Relaxed structures from a DFT study of randomly placed Al atoms on Co sites in CoAl (Pm-3m); 2.8 per 100 lattice sites, or 6% of the Co sites

They can include metastable forms, forms that only their symmetry keeps from distorting, and reference structures, such as a clean host or a free molecule. Many lattices were held, and may come from another functional. Learned potentials proposed many of the starting structures, and made any amorphous part.

A periodic cell (112 Al and 100 Co atoms), relaxed in PBEsol with the lattice free:
212
Lattice="-0.0011 -11.3545 5.6766 2.8435 -5.6762 -11.3516 14.1995 2.8376 2.8336" pbc="T T T"
Al 4.322 -7.021 -9.996
Al 2.831 -8.521 -8.593
Co 5.636 -8.515 -8.492
Co 2.807 -5.689 -8.539
Co 5.716 -5.654 -8.524
Co 11.33 -5.677 -8.518
Al 8.571 -5.632 -8.546
Al 4.179 -12.83 -7.169
Al 7.206 -9.93 -7.208
Al 15.543 -4.178 -7.168
Al 4.215 -10.019 -7.135
Al 7.111 -7.087 -7.112
Al 12.784 -7.094 -7.102
Al 4.245 -6.963 -7.107
Al 4.256 -4.253 -7.092
Al 12.788 -4.262 -7.103
Al 10.001 -7.164 -7.043
Al 7.043 -4.204 -7.031
Al 10.029 -4.204 -7.03
Co 2.826 -14.194 -5.679
Co 5.656 -14.092 -5.679
Co 2.844 -11.376 -5.666
Co 8.491 -11.367 -5.677
Co 11.377 -11.35 -5.682
Co 2.882 -8.516 -5.692
Co 8.491 -8.515 -5.674
Co 11.391 -8.537 -5.665
Co 14.194 -8.528 -5.678
Co 2.794 -5.661 -5.661
Co 5.7 -5.705 -5.652
Co 8.537 -5.67 -5.714
Co 11.352 -5.7 -5.686
Co 14.244 -5.686 -5.689
Co 8.548 -2.852 -5.682
Co 2.824 -2.848 -5.69
Co 5.666 -2.819 -5.66
Co 11.383 -2.82 -5.661
Al 5.729 -11.428 -5.644
Al 5.652 -8.51 -5.633
Co 14.183 -2.828 -5.647
Al 4.25 -15.604 -4.257
Al 7.036 -15.551 -4.321
Al 9.956 -12.763 -4.257
Al 12.787 -12.755 -4.264
Al 9.956 -9.936 -4.266
Al 12.785 -9.945 -4.255
Al 15.609 -9.943 -4.263
Al 9.947 -7.098 -4.258
Al 12.785 -7.102 -4.259
Al 4.269 -4.255 -4.251
Al 12.733 -4.322 -4.317
Al 15.653 -1.376 -4.316
Al 12.726 -1.344 -4.316
Al 4.179 -12.828 -4.187
Al 7.202 -12.848 -4.163
Al 15.561 -7.152 -4.195
Al 4.187 -7.021 -4.185
Al 7.182 -7.025 -4.194
Al 7.107 -4.255 -4.245
Al 9.946 -4.258 -4.246
Al 15.61 -4.258 -4.248
Al 1.475 -4.191 -4.192
Al 9.947 -1.418 -4.246
Al 4.14 -9.959 -4.148
Al 7.226 -9.937 -4.145
Co 14.18 -14.17 -2.873
Co 5.69 -11.369 -2.884
Co 5.681 -8.517 -2.887
Co 8.557 -14.27 -2.814
Co 2.824 -14.187 -2.827
Co 5.673 -14.188 -2.827
Co 11.38 -14.18 -2.84
Co 2.806 -11.369 -2.803
Co 8.557 -11.359 -2.807
Co 11.362 -11.353 -2.839
Co 14.196 -11.355 -2.842
Co 2.829 -8.52 -2.785
Co 8.551 -8.494 -2.816
Co 11.364 -8.517 -2.84
Co 14.171 -8.541 -2.826
Co 2.823 -5.657 -2.811
Co 5.688 -5.682 -2.832
Co 8.546 -5.656 -2.806
Co 11.36 -5.686 -2.841
Co 14.183 -5.652 -2.831
Co 2.843 -2.823 -2.816
Co 5.68 -2.798 -2.839
Co 8.528 -2.847 -2.837
Co 11.415 -2.835 -2.836
Al 14.153 -2.807 -2.795
Al 4.267 -12.759 -1.41
Al 7.103 -12.765 -1.413
Al 9.953 -12.777 -1.419
Al 12.784 -12.768 -1.426
Al 15.604 -12.764 -1.431
Al 1.403 -9.937 -1.408
Al 4.278 -9.947 -1.41
Al 7.094 -9.939 -1.417
Al 9.95 -9.925 -1.422
Al 12.772 -9.938 -1.418
Al 15.602 -9.935 -1.423
Al 1.395 -7.087 -1.418
Al 4.276 -7.106 -1.419
Al 7.101 -7.1 -1.416
Al 9.957 -7.089 -1.417
Al 12.777 -7.107 -1.42
Al 15.602 -7.102 -1.422
Al 1.391 -4.258 -1.418
Al 4.273 -4.261 -1.427
Al 7.098 -4.261 -1.421
Al 9.956 -4.256 -1.422
Al 12.714 -4.328 -1.354
Al 15.665 -4.323 -1.368
Al 4.217 -1.466 -1.366
Al 7.159 -1.472 -1.372
Al 1.404 -1.413 -1.426
Al 9.948 -1.419 -1.432
Al 12.704 -1.342 -1.345
Co 2.825 -11.355 -0.004
Co 8.537 -11.356 -0.009
Co 11.344 -11.334 -0.015
Co 14.194 -11.344 -0.009
Co 2.82 -8.501 -0.019
Co 5.687 -8.517 -0.001
Co 8.544 -8.499 -0.022
Co 11.361 -8.516 0.001
Co 14.191 -8.519 0.002
Co 2.855 -5.698 -0.036
Co 5.685 -5.682 -0.005
Co 8.527 -5.681 -0.001
Co 11.347 -5.7 0.02
Co 14.194 -5.689 0.004
Co 2.816 -2.871 -0.016
Co 8.558 -2.871 -0.008
Co 5.685 -2.849 -0.002
Co 11.352 -2.841 0.008
Co 14.188 -2.836 -0.047
Co 2.844 0.014 -0.022
Co 5.687 0.008 0.002
Co 8.542 0 -0.008
Co 11.34 0.023 0.019
Co 14.193 0.013 -0.002
Co 5.683 -11.35 0.059
Al 1.406 -12.762 1.422
Al 4.189 -12.823 1.369
Al 7.169 -12.83 1.366
Al 1.41 -9.941 1.42
Al 4.19 -9.876 1.357
Al 7.182 -9.881 1.351
Al 9.947 -9.936 1.42
Al 12.782 -9.929 1.421
Al 15.596 -9.937 1.43
Al 1.414 -7.103 1.411
Al 4.265 -7.098 1.407
Al 7.109 -7.101 1.412
Al 9.939 -7.102 1.422
Al 12.778 -7.101 1.419
Al 1.49 -4.345 1.359
Al 4.265 -4.264 1.411
Al 7.109 -4.266 1.413
Al 9.939 -4.277 1.417
Al 12.781 -4.26 1.416
Al 4.211 -1.477 1.372
Al 7.173 -1.476 1.353
Al 9.943 -1.416 1.422
Al 12.785 -1.418 1.418
Al 9.941 1.424 1.422
Al 12.782 1.422 1.413
Co 8.496 -11.356 2.835
Co 14.193 -11.393 2.841
Co 2.87 -11.348 2.839
Al 5.686 -11.343 2.819
Co 11.363 -11.342 2.837
Co 5.708 -8.588 2.811
Co 2.827 -8.512 2.826
Co 8.536 -8.509 2.833
Co 11.361 -8.518 2.832
Co 14.192 -8.508 2.838
Co 5.709 -5.69 2.807
Co 8.522 -5.681 2.834
Co 11.359 -5.682 2.83
Co 14.191 -5.678 2.833
Co 8.533 -2.851 2.833
Co 11.337 -2.862 2.81
Co 14.19 -2.851 2.834
Co 5.717 -2.79 2.812
Co 11.361 0.002 2.826
Co 2.855 -5.704 2.86
Co 14.197 -0.001 2.891
Al 1.411 -9.936 4.25
Al 9.948 -9.933 4.246
Al 4.348 -7.164 4.166
Al 7.11 -7.09 4.249
Al 9.953 -7.087 4.244
Al 12.767 -7.105 4.245
Al 12.77 -4.273 4.248
Al 12.701 -1.496 4.182
Al 4.202 -9.876 4.306
Al 7.169 -9.882 4.304
Al 12.778 -9.926 4.251
Al 7.109 -4.266 4.258
Al 9.944 -4.266 4.252
Co 14.173 -5.709 5.648
Co 14.168 -2.825 5.646
Co 5.695 -8.509 5.671
Co 8.56 -8.475 5.665
Co 11.353 -8.512 5.668
Co 14.181 -8.517 5.67
Co 11.361 -5.678 5.667
Al 7.184 -9.865 7.023
Al 12.77 -7.097 7.083
Co 14.192 -8.5 8.499

A periodic cell (112 Al and 100 Co atoms), relaxed in PBEsol with the lattice free:
212
Lattice="-2.8396 5.6863 -11.3629 2.8411 -11.3724 -5.6817 -14.1793 -2.8361 -0.001" pbc="T T T"
Al -9.985 -7.034 -15.686
Al -7.036 -7.034 -15.697
Al -4.305 -7.186 -15.576
Al -12.754 -7.098 -15.632
Al -7.101 -4.249 -15.635
Al -4.308 -4.187 -15.574
Al -1.355 -4.193 -15.579
Co -2.82 -5.663 -14.281
Co -11.297 -8.509 -14.209
Al -8.507 -8.529 -14.226
Co -14.161 -5.658 -14.195
Co -11.349 -5.665 -14.208
Co -8.527 -5.682 -14.229
Co 0.018 -5.666 -14.223
Co -5.678 -5.649 -14.23
Co -14.179 -2.839 -14.219
Co -11.346 -2.835 -14.206
Co -8.512 -2.824 -14.217
Co -5.687 -2.818 -14.189
Co -2.833 -2.831 -14.203
Al -4.232 -7.004 -12.887
Al -12.753 -9.937 -12.788
Al -12.765 -7.105 -12.798
Al -7.106 -6.959 -12.801
Al -1.355 -7.031 -12.846
Al -4.248 -4.258 -12.785
Al -1.424 -4.26 -12.784
Al -12.766 -4.247 -12.791
Al -9.92 -4.245 -12.797
Al -7.097 -4.235 -12.792
Al -15.597 -1.426 -12.799
Al -12.771 -1.422 -12.798
Al -9.924 -1.422 -12.796
Al -7.095 -1.42 -12.792
Al -4.249 -1.416 -12.792
Al -1.413 -1.415 -12.793
Al -7.085 1.416 -12.789
Al -4.253 1.42 -12.793
Al -9.984 -9.993 -12.731
Al -9.974 -7.05 -12.736
Co -11.356 -8.52 -11.362
Co -8.458 -8.519 -11.393
Al -5.708 -8.518 -11.363
Al -2.788 -8.538 -11.357
Co -14.178 -5.686 -11.377
Co -11.36 -5.695 -11.382
Co -8.516 -5.667 -11.362
Co -5.644 -5.716 -11.368
Co -2.823 -5.711 -11.353
Co 0.005 -5.674 -11.364
Co -11.35 -2.841 -11.379
Co -5.658 -2.832 -11.375
Co -2.85 -2.85 -11.386
Co -14.2 -0.004 -11.395
Co -11.35 0.024 -11.407
Co -8.494 -0.011 -11.392
Co -5.65 0.008 -11.386
Co -2.838 0 -11.378
Co -14.177 2.848 -11.368
Co -8.51 2.834 -11.38
Co -5.673 2.874 -11.378
Co -2.846 2.851 -11.385
Co -0.064 -8.514 -11.342
Co -14.184 -2.839 -11.338
Co -8.508 -2.841 -11.332
Co -11.343 2.847 -11.316
Al -12.722 -4.31 -9.995
Al -9.984 -4.308 -9.997
Al -7.021 -4.307 -10.012
Al -1.466 -1.489 -10.016
Al -12.722 -1.377 -10.005
Al -9.99 -1.383 -10.005
Al -7.027 -1.369 -10.014
Al -12.831 1.367 -10
Al -9.862 1.365 -10.001
Al -7.086 1.426 -9.953
Al -4.258 1.415 -9.955
Al -1.474 1.478 -10.014
Al -7.152 -10.007 -9.864
Al -12.758 -9.942 -9.944
Al -9.924 -9.925 -9.938
Al -12.766 -7.103 -9.937
Al -9.923 -7.111 -9.937
Al -7.169 -7.039 -9.865
Al -1.351 -7.028 -9.87
Al -1.41 -4.258 -9.941
Al -4.243 -4.244 -9.939
Al -4.244 -1.425 -9.941
Al -15.592 1.44 -9.944
Al -4.201 4.2 -9.898
Al -4.255 -10.052 -9.836
Al -4.25 -6.994 -9.842
Co -5.682 -8.521 -8.562
Co -2.841 -8.507 -8.578
Co -8.526 -11.387 -8.499
Co -5.683 -11.396 -8.493
Co -11.328 -11.348 -8.535
Co -11.34 -8.516 -8.522
Co -8.512 -8.531 -8.501
Co 0.01 -8.519 -8.516
Co -11.345 -5.688 -8.52
Co -5.682 -5.662 -8.497
Co -2.817 -5.656 -8.492
Co 0.024 -5.673 -8.497
Co -14.175 -5.642 -8.52
Co -8.526 -5.615 -8.502
Co -11.36 -2.855 -8.522
Al -14.205 -2.84 -8.518
Al -8.49 -2.839 -8.52
Co -5.709 -2.841 -8.52
Co -2.823 -2.849 -8.521
Co -8.519 -0.085 -8.545
Co -14.19 -0.042 -8.522
Co -11.368 0.015 -8.543
Co -5.663 -0.018 -8.546
Co -2.76 -0.023 -8.545
Co -8.576 2.846 -8.472
Co -5.653 2.833 -8.483
Co -2.815 2.834 -8.514
Al -1.473 -9.872 -7.153
Al 1.483 -9.888 -7.15
Al -7.102 1.329 -7.212
Al -4.185 1.342 -7.181
Al -9.925 -12.797 -7.092
Al -12.758 -9.936 -7.095
Al -9.931 -9.937 -7.102
Al -7.087 -9.939 -7.095
Al -4.256 -9.94 -7.091
Al -12.758 -7.099 -7.099
Al -9.922 -7.105 -7.102
Al -7.091 -7.11 -7.095
Al -4.252 -7.111 -7.094
Al -1.414 -7.1 -7.088
Al -4.249 -4.258 -7.098
Al -1.405 -4.26 -7.094
Al -4.253 -1.432 -7.107
Al -9.938 1.288 -7.115
Al -12.715 -4.316 -7.041
Al -9.984 -4.312 -7.038
Al -7.033 -4.321 -7.028
Al -1.471 -1.491 -7.034
Al -12.715 -1.373 -7.046
Al -9.984 -1.392 -7.042
Al -7.023 -1.375 -7.024
Al -1.468 1.486 -7.023
Co -11.333 -11.352 -5.684
Co -5.684 -11.356 -5.691
Co -2.77 -11.352 -5.7
Al 0 -11.37 -5.682
Co 2.807 -11.37 -5.678
Co -8.528 -11.348 -5.7
Co 0.005 -8.553 -5.682
Co -11.341 -8.521 -5.683
Co -8.508 -8.521 -5.681
Co -5.669 -8.521 -5.676
Co -2.84 -8.512 -5.673
Co -8.511 -5.693 -5.67
Co -5.655 -5.706 -5.662
Co -2.832 -5.684 -5.678
Co 0.005 -5.673 -5.68
Co -8.505 -2.855 -5.714
Co -5.665 -2.858 -5.668
Co -2.852 -2.861 -5.66
Co -14.185 -2.839 -5.71
Co -11.35 -2.844 -5.664
Co 0.003 -2.85 -5.667
Co -14.186 0.002 -5.652
Co -8.503 0.019 -5.657
Co -2.834 -0.011 -5.682
Co -5.644 0.057 -5.664
Co -11.343 -5.712 -5.646
Co -11.353 0.017 -5.639
Al -9.923 -9.938 -4.265
Al -7.094 -9.93 -4.267
Al -12.759 -7.112 -4.26
Al -9.919 -7.109 -4.256
Al -7.091 -7.103 -4.26
Al -4.248 -7.104 -4.256
Al -1.409 -7.096 -4.265
Al 1.419 -7.1 -4.269
Al -12.766 -4.256 -4.252
Al -9.922 -4.26 -4.252
Al -7.1 -4.27 -4.259
Al -4.254 -4.276 -4.255
Al -1.415 -4.269 -4.26
Al -9.921 -1.433 -4.252
Al -7.091 -1.437 -4.258
Al -4.252 -1.426 -4.264
Al -1.416 -1.417 -4.256
Al -1.416 1.413 -4.252
Al -12.769 -1.426 -4.248
Al -4.173 1.348 -4.186
Co -5.688 -2.862 -2.86
Co -2.833 -2.855 -2.852
Co 0.018 -2.861 -2.859
Co -11.344 -5.685 -2.844
Co -8.509 -5.682 -2.842
Co -5.671 -5.685 -2.844
Co -2.83 -5.685 -2.842
Co 0.005 -5.688 -2.846
Co -14.175 -2.839 -2.83
Co -11.347 -2.841 -2.837
Co -8.51 -2.843 -2.838
Co -5.66 -0.019 -2.819
Co -2.815 -0.02 -2.772
Al -4.305 -1.493 -1.477
Al -1.358 -1.483 -1.476
Al -12.757 -4.254 -1.42
Al -9.926 -4.252 -1.432
Al -7.091 -4.256 -1.432
Al -9.928 -1.427 -1.415
Al -7.098 -1.423 -1.415

A periodic cell (112 Al and 100 Co atoms), relaxed in PBEsol with the lattice free:
212
Lattice="0.0021 -5.6775 11.3553 -8.5246 8.515 5.6754 -11.3665 -8.514 -2.8397" pbc="T T T"
Al -9.997 -7.157 -1.365
Al -12.804 -7.096 -1.415
Co -8.52 -5.676 -0.053
Co -11.369 -8.516 -0.002
Co -14.217 -5.675 0.002
Co -11.375 -5.673 0.005
Co -8.523 -2.835 0.017
Co -5.663 -2.821 0.019
Co -0.019 -0.013 0.012
Al -12.802 -7.093 1.412
Al -9.934 -7.096 1.411
Al -15.64 -4.257 1.41
Al -9.94 -4.25 1.412
Al -7.104 -4.259 1.416
Al -12.789 -4.245 1.412
Al -4.25 -4.246 1.412
Al -12.777 -1.412 1.418
Al -9.945 -1.419 1.419
Al -7.103 -1.418 1.42
Al -4.257 -1.418 1.419
Al -1.431 -1.426 1.417
Al -4.27 1.418 1.421
Al -15.573 -1.475 1.481
Co -11.363 -8.506 2.82
Co -14.228 -5.674 2.813
Co -8.506 -5.688 2.818
Co -5.68 -5.677 2.797
Co -11.366 -5.649 2.797
Co -17.052 -2.852 2.841
Co -8.516 -2.838 2.833
Co -5.689 -2.838 2.83
Co -17.047 0.041 2.793
Co -14.204 0.011 2.83
Co -11.358 0.009 2.834
Co -8.509 0.019 2.821
Co -5.703 0.014 2.821
Co -2.849 0.004 2.822
Co -8.523 2.842 2.837
Co -5.691 2.832 2.835
Co -8.52 -8.516 2.876
Co -14.199 -2.849 2.853
Co -11.363 -2.836 2.875
Co -2.846 -2.838 2.879
Al -9.982 -9.991 4.193
Al -12.741 -7.043 4.196
Al -10.002 -7.041 4.2
Al -7.039 -7.033 4.198
Al -12.847 -4.311 4.209
Al -9.878 -4.309 4.203
Al -4.323 -4.317 4.193
Al -12.834 -1.361 4.201
Al -9.885 -1.357 4.197
Al -4.321 -1.36 4.198
Al -1.382 -1.359 4.196
Al -4.266 1.416 4.248
Al -7.108 4.257 4.247
Al -12.683 -9.923 4.259
Al -7.111 -4.251 4.264
Al -15.631 -4.249 4.263
Al -18.465 -1.422 4.253
Al -15.638 -1.422 4.259
Al -7.107 -1.425 4.26
Al -15.565 1.36 4.312
Al -12.763 1.425 4.265
Al -9.943 1.427 4.261
Al -7.11 1.424 4.253
Al -12.769 4.261 4.259
Al -9.944 4.258 4.256
Co -0.062 -2.854 5.631
Co -11.379 -11.363 5.673
Al -14.228 -8.499 5.69
Co -11.364 -8.496 5.674
Al -8.513 -8.501 5.674
Co -14.219 -5.728 5.672
Co -8.514 -5.73 5.683
Co -5.681 -5.677 5.677
Co -11.361 -5.628 5.674
Co -5.657 -2.857 5.66
Al -2.842 -2.852 5.669
Co -17.06 -2.838 5.669
Co -14.162 -2.827 5.675
Al -11.354 -2.842 5.674
Co -8.573 -2.826 5.675
Co -17.047 -0.006 5.673
Co -14.191 -0.007 5.689
Co -11.357 -0.035 5.675
Co -8.519 0.01 5.674
Co -5.702 0.005 5.664
Co -2.853 -0.032 5.706
Co -14.192 2.84 5.68
Co -8.527 2.841 5.674
Co -11.359 2.851 5.677
Co -5.703 2.854 5.65
Co -11.364 5.681 5.669
Co -8.545 5.659 5.693
Al -4.327 1.477 7.026
Al -10.06 -9.931 7.093
Al -4.251 -7.106 7.089
Al -12.724 -7.04 7.147
Al -15.629 -4.254 7.077
Al -12.841 -4.316 7.14
Al -7.109 -4.249 7.087
Al -18.462 -1.42 7.089
Al -15.631 -1.419 7.083
Al -7.114 -1.42 7.092
Al -4.389 -1.421 7.094
Al -15.634 1.411 7.081
Al -12.773 1.423 7.086
Al -9.947 1.424 7.087
Al -7.106 1.415 7.089
Al -9.953 4.258 7.094
Al -7.108 4.257 7.091
Al -12.753 -10.005 7.152
Al -15.708 -7.022 7.155
Al -9.992 -7.041 7.16
Al -7.038 -7.041 7.166
Al -9.876 -4.308 7.152
Al -4.32 -4.317 7.16
Al -1.38 -4.332 7.165
Al -12.825 -1.358 7.151
Al -9.886 -1.357 7.154
Al -8.52 -11.35 8.53
Co -8.517 -8.56 8.485
Co -14.198 -8.534 8.45
Co -11.374 -8.509 8.525
Co -5.659 -8.508 8.53
Co -14.215 -5.689 8.529
Co -8.503 -5.679 8.545
Co -2.857 -5.698 8.524
Co -17.034 -2.84 8.491
Co -14.173 -2.839 8.487
Co -11.357 -2.838 8.475
Co -8.514 -2.835 8.522
Co -5.7 -2.847 8.525
Co -2.848 -2.81 8.481
Co -14.209 0.017 8.518
Co -11.362 0.01 8.52
Co -8.517 0.019 8.531
Co -5.664 0.017 8.531
Co -11.365 2.832 8.504
Co -8.507 2.819 8.495
Co -5.691 2.846 8.498
Co -8.528 5.674 8.505
Co -11.355 -11.369 8.563
Co -17.067 -5.659 8.585
Co -5.683 -5.678 8.558
Co -11.358 -5.649 8.556
Al -12.804 -9.929 9.943
Al -15.56 -7.171 9.884
Al -12.782 -7.098 9.942
Al -9.931 -7.097 9.942
Al -4.257 -7.098 9.943
Al -12.77 -4.253 9.947
Al -7.105 -4.256 9.946
Al -4.257 -4.257 9.945
Al -1.449 -4.267 9.94
Al -18.523 -4.195 9.874
Al -15.57 -4.2 9.883
Al -9.937 -4.245 9.949
Al -15.567 -1.472 9.875
Al -12.766 -1.418 9.938
Al -9.951 -1.43 9.932
Al -7.11 -1.417 9.934
Al -12.771 1.417 9.937
Al -9.951 1.417 9.937
Al -7.105 1.427 9.936
Al -9.892 4.188 9.862
Al -7.096 4.252 9.925
Al -10.002 -9.87 9.997
Al -7.035 -9.872 9.997
Al -7.106 -7.105 9.951
Al -4.328 -1.487 9.995
Al -17.054 -5.697 11.344
Co -14.221 -5.692 11.34
Co -14.175 -2.835 11.343
Co -14.219 0.017 11.338
Co -11.351 -0.013 11.35
Co -8.541 -0.02 11.336
Co -8.531 2.831 11.347
Co -14.201 -8.519 11.37
Co -11.38 -8.496 11.362
Co -11.348 -5.675 11.358
Co -8.517 -5.679 11.358
Co -5.682 -5.677 11.361
Co -2.844 -5.679 11.357
Co -5.704 -2.852 11.374
Co -17.046 -2.833 11.387
Co -11.358 -2.84 11.368
Co -8.525 -2.836 11.356
Co -2.859 -2.845 11.377
Co -5.691 -0.006 11.359
Co -11.369 2.879 11.353
Al -7.173 1.351 12.712
Al -18.591 -4.264 12.774
Al -15.505 -4.252 12.761
Al -12.761 -4.257 12.774
Al -9.937 -4.255 12.775
Al -7.109 -4.254 12.77
Al -15.492 -1.418 12.775
Al -12.761 -1.418 12.775
Al -9.94 -1.423 12.776
Al -7.104 -1.422 12.78
Al -4.268 -1.42 12.786
Al -9.959 1.409 12.767
Co -14.194 -2.838 14.221
Co -11.347 -2.839 14.201
Co -11.361 -0.003 14.19
Co -8.533 -0.009 14.194
Co -5.684 0.045 14.196
Co -8.493 2.801 14.196
Al -9.953 1.416 15.61
Al -7.16 1.353 15.681

A periodic cell (106 Al and 106 Co atoms), relaxed in PBEsol with the lattice free:
212
Lattice="-0.0006 -11.2839 5.6401 2.8213 -5.6414 -11.2794 14.1031 2.8212 2.8188" pbc="T T T"
Al 4.231 -7.052 -9.87
Co 2.821 -8.463 -8.459
Co 5.642 -8.463 -8.459
Co 2.821 -5.642 -8.459
Co 5.642 -5.642 -8.46
Co 8.463 -5.641 -8.46
Co 11.283 -5.641 -8.46
Al 9.872 -7.052 -7.05
Al 12.693 -7.052 -7.05
Al 7.052 -4.231 -7.05
Al 9.872 -4.231 -7.05
Al 12.693 -4.231 -7.051
Al 15.514 -4.231 -7.051
Al 4.231 -12.694 -7.05
Al 4.231 -9.873 -7.05
Al 7.052 -9.873 -7.05
Al 4.231 -7.052 -7.05
Al 7.052 -7.052 -7.05
Al 4.231 -4.231 -7.05
Co 2.821 -14.105 -5.639
Co 5.641 -14.104 -5.639
Co 2.821 -11.284 -5.639
Co 5.642 -11.284 -5.639
Co 8.462 -11.283 -5.64
Co 11.283 -11.284 -5.64
Co 2.821 -8.463 -5.64
Co 5.642 -8.463 -5.64
Co 8.462 -8.463 -5.64
Co 11.283 -8.463 -5.64
Co 14.104 -8.463 -5.64
Co 2.821 -5.642 -5.64
Co 5.642 -5.642 -5.64
Co 8.462 -5.642 -5.64
Co 11.283 -5.642 -5.64
Co 14.104 -5.642 -5.641
Co 2.821 -2.821 -5.64
Co 5.642 -2.821 -5.64
Co 8.462 -2.821 -5.64
Co 11.283 -2.821 -5.64
Co 14.104 -2.821 -5.641
Al 4.231 -15.515 -4.23
Al 7.051 -15.515 -4.23
Al 4.231 -12.694 -4.23
Al 7.051 -12.694 -4.23
Al 9.872 -12.694 -4.23
Al 12.693 -12.694 -4.23
Al 4.231 -9.873 -4.23
Al 7.051 -9.873 -4.23
Al 9.872 -9.873 -4.23
Al 12.693 -9.873 -4.23
Al 15.513 -9.873 -4.231
Al 4.231 -7.052 -4.23
Al 7.051 -7.052 -4.23
Al 9.872 -7.052 -4.23
Al 12.693 -7.052 -4.231
Al 15.513 -7.052 -4.231
Al 1.41 -4.231 -4.23
Al 4.231 -4.231 -4.23
Al 7.052 -4.231 -4.23
Al 9.872 -4.231 -4.23
Al 12.693 -4.231 -4.231
Al 15.514 -4.231 -4.231
Al 9.872 -1.41 -4.23
Al 12.693 -1.41 -4.231
Al 15.514 -1.41 -4.231
Co 2.821 -14.105 -2.819
Co 5.641 -14.105 -2.82
Co 8.462 -14.104 -2.82
Co 11.283 -14.104 -2.82
Co 14.103 -14.104 -2.82
Co 2.821 -11.284 -2.819
Co 5.641 -11.284 -2.82
Co 8.462 -11.284 -2.82
Co 11.283 -11.284 -2.82
Co 14.103 -11.284 -2.82
Co 2.821 -8.463 -2.82
Co 5.641 -8.463 -2.82
Co 8.462 -8.463 -2.82
Co 11.283 -8.463 -2.82
Co 14.103 -8.463 -2.82
Co 2.821 -5.642 -2.82
Co 5.642 -5.642 -2.82
Co 8.462 -5.642 -2.82
Co 11.283 -5.642 -2.82
Co 14.104 -5.642 -2.821
Co 2.821 -2.821 -2.82
Co 5.642 -2.821 -2.82
Co 8.462 -2.821 -2.82
Co 11.283 -2.821 -2.82
Co 14.104 -2.821 -2.821
Al 4.23 -12.694 -1.41
Al 7.051 -12.694 -1.41
Al 9.872 -12.694 -1.41
Al 12.692 -12.694 -1.41
Al 15.513 -12.694 -1.411
Al 1.41 -9.873 -1.41
Al 4.231 -9.873 -1.41
Al 7.051 -9.873 -1.41
Al 9.872 -9.873 -1.41
Al 12.692 -9.873 -1.411
Al 15.513 -9.873 -1.411
Al 1.41 -7.052 -1.41
Al 4.231 -7.052 -1.41
Al 7.051 -7.052 -1.41
Al 9.872 -7.052 -1.41
Al 12.693 -7.052 -1.411
Al 15.513 -7.052 -1.411
Al 1.41 -4.231 -1.41
Al 4.231 -4.231 -1.41
Al 7.051 -4.231 -1.41
Al 9.872 -4.231 -1.41
Al 12.693 -4.231 -1.411
Al 15.513 -4.231 -1.411
Al 1.41 -1.41 -1.41
Al 4.231 -1.41 -1.41
Al 7.051 -1.41 -1.41
Al 9.872 -1.41 -1.411
Al 12.693 -1.41 -1.411
Co 2.821 -11.284 0
Co 5.641 -11.284 0
Co 8.462 -11.284 0
Co 11.282 -11.284 0
Co 14.103 -11.284 0
Co 2.821 -8.463 0
Co 5.641 -8.463 0
Co 8.462 -8.463 0
Co 11.283 -8.463 0
Co 14.103 -8.463 -0.001
Co 2.821 -5.642 0
Co 5.641 -5.642 0
Co 8.462 -5.642 0
Co 11.283 -5.642 0
Co 14.103 -5.642 -0.001
Co 2.821 -2.821 0
Co 5.641 -2.821 0
Co 8.462 -2.821 0
Co 11.283 -2.821 -0.001
Co 14.103 -2.821 -0.001
Co 0 0 0
Co 2.821 0 0
Co 5.641 0 0
Co 8.462 0 -0.001
Co 11.283 0 -0.001
Co 14.104 0 -0.001
Al 1.41 -12.694 1.41
Al 4.23 -12.694 1.41
Al 7.051 -12.694 1.41
Al 1.41 -9.873 1.41
Al 4.23 -9.873 1.41
Al 7.051 -9.873 1.41
Al 9.872 -9.873 1.41
Al 12.692 -9.873 1.409
Al 15.513 -9.873 1.409
Al 1.41 -7.052 1.41
Al 4.23 -7.052 1.41
Al 7.051 -7.052 1.41
Al 9.872 -7.052 1.41
Al 12.693 -7.052 1.409
Al 1.41 -4.231 1.41
Al 4.23 -4.231 1.41
Al 7.051 -4.231 1.41
Al 9.872 -4.231 1.409
Al 12.693 -4.231 1.409
Al 4.23 -1.41 1.41
Al 7.051 -1.41 1.409
Al 9.872 -1.41 1.409
Al 12.693 -1.41 1.409
Al 7.051 1.411 1.409
Al 9.872 1.411 1.409
Al 12.693 1.411 1.409
Co 2.82 -11.284 2.82
Co 5.641 -11.284 2.82
Co 8.462 -11.284 2.82
Co 11.282 -11.284 2.82
Co 14.103 -11.284 2.819
Co 2.82 -8.463 2.82
Co 5.641 -8.463 2.82
Co 8.462 -8.463 2.82
Co 11.283 -8.463 2.82
Co 14.103 -8.463 2.819
Co 0 -5.642 2.82
Co 2.82 -5.642 2.82
Co 5.641 -5.642 2.82
Co 8.462 -5.642 2.82
Co 11.282 -5.642 2.819
Co 14.103 -5.642 2.819
Co 5.641 -2.821 2.82
Co 8.462 -2.821 2.82
Co 11.283 -2.821 2.819
Co 14.103 -2.821 2.819
Co 11.283 0 2.819
Co 14.103 0 2.819
Al 1.409 -9.873 4.23
Al 4.23 -9.873 4.23
Al 7.051 -9.873 4.23
Al 9.872 -9.873 4.229
Al 12.692 -9.873 4.229
Al 4.23 -7.052 4.23
Al 7.051 -7.052 4.23
Al 9.872 -7.052 4.229
Al 12.692 -7.052 4.229
Al 7.051 -4.231 4.229
Al 9.872 -4.231 4.229
Al 12.692 -4.231 4.229
Al 12.692 -1.41 4.229
Co 5.641 -8.463 5.64
Co 8.462 -8.463 5.64
Co 11.282 -8.463 5.639
Co 14.103 -8.463 5.639
Co 11.282 -5.642 5.639
Co 14.103 -5.642 5.639
Al 12.692 -7.052 7.049
